Relaxed structures: AlAs0.625P0.375/Hg0.5Zn0.5S on Ge(110)

Each layer is strained to the substrate's lattice, and an alloy is one quasirandom cell.

A superlattice of the two layers (Al32As20Hg16P12S32Zn16), relaxed in r2SCAN:
128
Lattice="7.9903 0 0 0 11.3 0 0 0 31.5688" pbc="T T T"
Al 4.053 0.027 0.913
Al 7.92 0.018 0.931
As 5.983 4.34 0.925
Al 4.04 5.828 0.992
Al 7.933 5.812 0.954
As 2.003 9.993 0.978
P 5.975 9.953 0.976
As 1.992 4.5 1.101
As 4.012 1.53 2.865
As 7.968 1.523 2.882
P 4.015 7.229 2.931
As 7.966 7.235 2.934
Al 5.946 8.644 2.95
Al 1.996 2.93 2.962
Al 5.989 2.996 2.966
Al 2.04 8.598 2.974
Al 7.989 0.041 4.848
Al 3.994 0.066 4.845
As 2.013 4.397 4.917
P 5.973 4.397 4.89
Al 7.94 5.748 4.874
Al 4.041 5.823 4.873
P 2.012 10.008 4.887
P 5.976 10.019 4.895
As 4.009 1.526 6.816
As 7.976 1.529 6.802
Al 5.984 2.983 6.802
P 4.011 7.232 6.809
As 7.977 7.236 6.812
Al 2.044 8.599 6.798
Al 5.948 8.643 6.844
Al 2.004 2.938 6.87
Al 4.046 0.101 8.805
Al 7.94 0.084 8.777
As 2.017 4.407 8.829
As 5.977 4.403 8.813
Al 7.989 5.802 8.784
Al 4.001 5.875 8.775
As 2.01 10.01 8.809
P 5.981 10.004 8.814
As 7.976 1.541 10.742
P 4.014 7.234 10.735
As 4.015 1.541 10.787
Al 2.007 2.946 10.798
Al 5.989 2.996 10.834
As 7.979 7.222 10.762
Al 2.043 8.592 10.815
Al 5.955 8.638 10.781
Al 4.044 5.814 12.648
Al 0.002 0.042 12.675
Al 4.001 0.085 12.75
Al 7.949 5.739 12.703
P 2.019 10.033 12.717
P 5.98 10.029 12.74
As 2.027 4.391 12.784
P 5.971 4.394 12.776
As 0.003 1.603 14.539
As 0.004 7.322 14.542
P 4.008 7.283 14.499
Al 2.067 8.626 14.624
Al 2.065 2.894 14.744
Al 5.946 2.924 14.679
Al 5.94 8.624 14.671
As 4.018 1.434 14.78
Hg 7.924 0.04 16.514
Hg 7.971 5.73 16.49
Hg 4.009 5.836 16.462
S 5.97 4.064 16.644
S 2.111 9.785 16.579
S 2.024 4.099 16.665
S 5.87 9.676 16.718
Zn 4.022 11.179 16.659
S 4.009 0.94 18.747
Hg 2.064 2.568 18.721
S 7.858 7.053 18.703
Zn 5.963 8.377 18.748
Hg 5.956 2.601 18.752
S 4.145 6.914 18.816
Hg 2.041 8.354 18.758
S 0.004 1.086 18.863
S 2.132 4.227 20.664
Hg 7.934 5.51 20.73
Zn 4.025 5.577 20.723
S 5.991 9.724 20.692
S 5.831 4.081 20.835
S 1.997 9.869 20.824
Zn 4.035 11.05 20.753
Zn 7.946 11.058 20.751
S 3.993 7.068 22.535
S 7.856 1.237 22.556
Hg 2.058 2.548 22.616
Zn 5.955 2.588 22.637
Zn 2.03 8.392 22.626
Zn 5.962 8.382 22.63
S 4.147 1.092 22.682
S 0.001 7.207 22.666
S 5.967 3.94 24.525
S 2.123 9.73 24.523
Hg 4.012 5.624 24.637
Hg 7.926 5.571 24.613
Zn 4.033 11.046 24.612
S 1.989 4.079 24.654
S 5.845 9.578 24.66
Hg 7.926 11.06 24.651
S 4.01 0.926 26.635
Hg 2.077 2.571 26.697
Hg 5.945 2.615 26.678
S 7.861 7.078 26.668
Hg 2.05 8.396 26.696
Zn 5.962 8.401 26.7
S 0.004 1.093 26.828
S 4.15 6.938 26.829
S 2.143 4.243 28.609
S 5.995 9.728 28.649
S 5.842 4.091 28.75
Hg 7.949 5.506 28.673
Zn 4.03 5.584 28.726
Zn 4.029 11.046 28.652
Zn 7.955 11.066 28.723
S 1.996 9.849 28.795
S 4.112 1.221 30.517
S 7.861 1.26 30.562
S 4.009 7.074 30.607
Zn 5.96 2.73 30.657
S 7.976 7.169 30.681
Zn 2.019 8.466 30.687
Zn 5.971 8.524 30.684
Hg 2.02 2.807 30.796
